Relaxed structures: Fm-3m Au(110) on Cmcm BaCu4S3(011)

6 cells of Au(110) on 1 of BaCu4S3(011), with [001] along [100]; the film is strained by +0.2% and −4.5% in the plane and +3.8% along its normal. The learned potential PET-MAD placed the film on the substrate, for up to three pairs of terminations. DFT then relaxed up to 6 Å on each side of the interface, with the rest of the substrate held and the rest of the film rigid, and the same atoms of each slab alone.

The interface (48 Au, 12 Ba, 48 Cu and 36 S atoms), relaxed in r2SCAN+rVV10:
144
Lattice="3.9271 0 0 0 17.4727 0 0 0 50.4" pbc="T T F"
S 3.926 16.684 7.225
S 1.961 13.079 7.281
Cu 1.958 15.527 7.304
Cu 3.924 14.066 7.401
S 0.043 3.868 7.692
Cu 0.033 6.077 7.881
Cu 2.007 4.534 8.423
Ba 1.966 1.136 8.746
S 0.027 7.955 8.944
Ba 1.986 10.475 9.063
Cu 1.956 13.907 9.409
Cu 0.002 15.836 9.363
Cu 1.991 6.909 9.552
Cu 0.062 4.926 10.007
S 0.017 12.422 10.469
S 1.965 15.871 10.512
S 0.005 1.511 11.174
S 2.015 5.187 11.255
Cu 1.98 12.669 11.723
Cu 3.885 3.587 11.974
Cu 0.01 10.682 11.96
S 1.973 9.51 12.097
Cu 1.964 1.686 12.303
Ba 0 7.228 12.86
Ba 0 16.042 12.915
Cu 1.964 4.112 13.471
S 1.964 13.684 13.707
Cu 0 12.591 13.835
Cu 0 2.18 13.945
Cu 1.964 10.878 13.918
S 1.964 0.769 14.469
S 0 4.357 14.544
S 1.964 7.269 15.347
S 0 10.856 15.422
Cu 1.964 9.445 15.946
Cu 0 0.747 15.973
Cu 1.964 16.507 16.056
S 0 15.414 16.184
Cu 0 7.514 16.42
Ba 1.964 4.397 17.032
Ba 1.964 13.056 16.977
Cu 0 9.939 17.589
S 0 2.039 17.825
Cu 1.964 0.946 17.952
Cu 0 16.706 18.035
Cu 1.964 8.008 18.062
S 0 6.597 18.586
S 1.964 10.184 18.662
S 0 13.096 19.464
S 1.964 16.683 19.54
Cu 1.964 6.575 20.09
Cu 0 15.273 20.063
Cu 0 4.862 20.174
S 1.964 3.768 20.301
Cu 1.964 13.341 20.537
Ba 0 1.411 21.094
Ba 0 10.225 21.149
Cu 1.964 15.767 21.706
S 1.964 7.867 21.942
Cu 0 6.774 22.069
Cu 1.964 5.06 22.152
Cu 0 13.835 22.18
S 1.964 12.425 22.703
S 0 16.012 22.779
S 1.964 1.451 23.581
S 0 5.038 23.657
Cu 1.964 3.627 24.181
Cu 0 12.402 24.208
Cu 1.964 10.689 24.291
S 0 9.596 24.418
Cu 0 1.696 24.654
Ba 1.964 7.238 25.211
Ba 1.964 16.052 25.266
Cu 0.063 4.086 25.79
S 3.903 13.704 26.109
Cu 0.133 10.841 26.238
Cu 1.98 12.588 26.196
Cu 1.877 1.931 26.556
S 3.863 0.627 26.707
S 2.034 4.191 26.835
S 3.903 7.361 27.614
S 1.603 11.001 27.936
Cu 3.175 9.407 28.091
Cu 1.173 0.328 28.541
Cu 1.911 7.233 28.707
Ba 0.15 3.963 29.259
S 1.288 15.573 29.264
Ba 3.48 13.056 29.368
Cu 1.256 9.557 29.787
S 2.402 1.536 29.99
Cu 3.211 16.748 29.972
S 2.033 5.994 30.591
S 3.242 9.514 30.8
Cu 0.14 7.196 30.851
Cu 0.885 0.87 31.474
Cu 1.029 15.561 31.517
Au 2.965 11.346 32.486
Au 2.977 14.099 32.528
Au 2.931 2.457 32.602
Au 2.953 16.953 32.65
Au 2.97 5.337 32.773
Au 2.964 8.322 32.986
Au 1.018 12.69 34.016
Au 0.973 0.964 34.143
Au 0.955 3.839 34.1
Au 1.008 9.876 34.209
Au 0.989 15.542 34.165
Au 0.996 6.807 34.258
Au 2.926 2.422 35.664
Au 2.941 5.311 35.682
Au 2.964 11.27 35.664
Au 2.956 14.112 35.664
Au 2.932 17.016 35.713
Au 2.945 8.304 35.768
Au 0.969 1.01 37.18
Au 0.98 3.892 37.177
Au 0.977 6.802 37.21
Au 0.981 9.776 37.193
Au 0.988 12.671 37.164
Au 0.979 15.558 37.173
Au 2.943 2.462 38.71
Au 2.943 5.374 38.71
Au 2.943 8.286 38.71
Au 2.943 11.198 38.71
Au 2.943 14.11 38.71
Au 2.943 17.022 38.71
Au 0.979 1.006 40.208
Au 0.979 3.918 40.208
Au 0.979 6.83 40.208
Au 0.979 9.742 40.208
Au 0.979 12.655 40.208
Au 0.979 15.567 40.208
Au 2.944 2.458 41.798
Au 2.944 5.37 41.798
Au 2.944 8.283 41.798
Au 2.944 11.195 41.798
Au 2.944 14.107 41.798
Au 2.944 17.019 41.798
Au 0.983 1.002 43.178
Au 0.983 3.914 43.178
Au 0.983 6.826 43.178
Au 0.983 9.738 43.178
Au 0.983 12.65 43.178
Au 0.983 15.562 43.178

The slab of Cmcm BaCu4S3(011) alone (12 Ba, 48 Cu and 36 S atoms), relaxed in r2SCAN+rVV10:
96
Lattice="3.9271 0 0 0 17.4727 0 0 0 38.4" pbc="T T F"
S 1.961 13.079 7.414
Cu 1.958 15.527 7.437
S 3.926 16.684 7.357
Cu 3.924 14.066 7.534
S 0.043 3.868 7.825
Cu 0.033 6.077 8.014
Cu 2.007 4.534 8.556
Ba 1.966 1.136 8.879
S 0.027 7.955 9.077
Ba 1.986 10.475 9.195
Cu 1.956 13.907 9.542
Cu 0.002 15.836 9.496
Cu 1.991 6.909 9.685
Cu 0.062 4.926 10.14
S 0.017 12.422 10.602
S 1.965 15.871 10.645
S 0.005 1.511 11.307
S 2.015 5.187 11.388
Cu 1.98 12.669 11.856
Cu 3.885 3.587 12.107
Cu 0.01 10.682 12.093
S 1.973 9.51 12.23
Cu 1.964 1.686 12.435
Ba 0 7.228 12.992
Ba 0 16.042 13.047
Cu 1.964 4.112 13.604
S 1.964 13.684 13.84
Cu 0 12.591 13.968
Cu 0 2.18 14.078
Cu 1.964 10.878 14.051
S 1.964 0.769 14.602
S 0 4.357 14.677
S 1.964 7.269 15.48
S 0 10.856 15.555
Cu 0 0.747 16.106
Cu 1.964 9.445 16.079
Cu 1.964 16.507 16.189
S 0 15.414 16.317
Cu 0 7.514 16.553
Ba 1.964 13.056 17.11
Ba 1.964 4.397 17.165
Cu 0 9.939 17.721
S 0 2.039 17.957
Cu 1.964 0.946 18.085
Cu 1.964 8.008 18.195
Cu 0 16.706 18.168
S 0 6.597 18.719
S 1.964 10.184 18.794
S 0 13.096 19.597
S 1.964 16.683 19.672
Cu 1.964 6.575 20.223
Cu 0 15.273 20.196
Cu 0 4.862 20.306
S 1.964 3.768 20.434
Cu 1.964 13.341 20.67
Ba 0 1.411 21.227
Ba 0 10.225 21.282
Cu 1.964 15.767 21.839
S 1.964 7.867 22.075
Cu 0 6.774 22.202
Cu 1.964 5.06 22.285
Cu 0 13.835 22.312
S 1.964 12.425 22.836
S 0 16.012 22.912
S 1.964 1.451 23.714
S 0 5.038 23.79
Cu 1.964 3.627 24.313
Cu 0 12.402 24.341
Cu 1.964 10.689 24.424
S 0 9.596 24.551
Cu 0 1.696 24.787
Ba 1.964 7.238 25.344
Ba 1.964 16.052 25.399
Cu 3.925 4.144 25.968
S 0.033 13.801 26.156
Cu 1.907 2.205 26.284
Cu 1.997 12.619 26.253
Cu 0.147 10.649 26.53
S 0.085 0.666 27.013
S 1.966 4.285 27.079
S 3.912 7.343 27.736
S 2.083 10.888 27.744
Cu 2.085 0.957 28.308
Cu 0.092 16.396 28.676
Cu 3.832 9.319 28.82
Cu 1.936 7.434 28.906
Ba 0.106 12.759 29.21
S 2.056 15.303 29.22
Ba 3.921 4.664 29.575
Cu 0.096 1.2 29.947
Cu 2.055 17.145 30.337
S 2.055 1.891 30.613
Cu 1.933 9.278 30.742
Cu 3.907 7.728 30.913
S 1.946 6.544 31.032
S 3.899 10.206 30.95

The strained slab of Fm-3m Au(110) alone (48 Au atoms), relaxed in r2SCAN+rVV10:
48
Lattice="3.9271 0 0 0 17.4727 0 0 0 24" pbc="T T F"
Au 2.927 2.475 6.803
Au 2.927 5.387 6.803
Au 2.927 8.299 6.803
Au 2.927 11.211 6.803
Au 2.927 14.123 6.803
Au 2.927 17.035 6.803
Au 0.963 1.019 8.171
Au 0.963 3.931 8.171
Au 0.963 6.843 8.171
Au 0.963 9.755 8.171
Au 0.963 12.667 8.171
Au 0.963 15.579 8.171
Au 2.926 2.475 9.749
Au 2.926 5.387 9.749
Au 2.926 8.299 9.749
Au 2.926 11.211 9.749
Au 2.926 14.123 9.749
Au 2.926 17.035 9.749
Au 0.963 1.019 11.216
Au 0.963 3.931 11.216
Au 0.963 6.843 11.216
Au 0.963 9.755 11.216
Au 0.963 12.667 11.216
Au 0.963 15.579 11.216
Au 2.926 2.475 12.764
Au 2.926 5.387 12.764
Au 2.926 8.299 12.764
Au 2.926 11.211 12.764
Au 2.926 14.123 12.764
Au 2.926 17.035 12.764
Au 0.962 1.019 14.262
Au 0.962 3.932 14.262
Au 0.962 6.844 14.262
Au 0.962 9.756 14.262
Au 0.962 12.668 14.262
Au 0.962 15.58 14.262
Au 2.928 2.472 15.853
Au 2.928 5.384 15.853
Au 2.928 8.296 15.853
Au 2.928 11.208 15.853
Au 2.928 14.12 15.853
Au 2.928 17.032 15.853
Au 0.966 1.015 17.232
Au 0.966 3.927 17.232
Au 0.966 6.839 17.232
Au 0.966 9.752 17.232
Au 0.966 12.664 17.232
Au 0.966 15.576 17.232
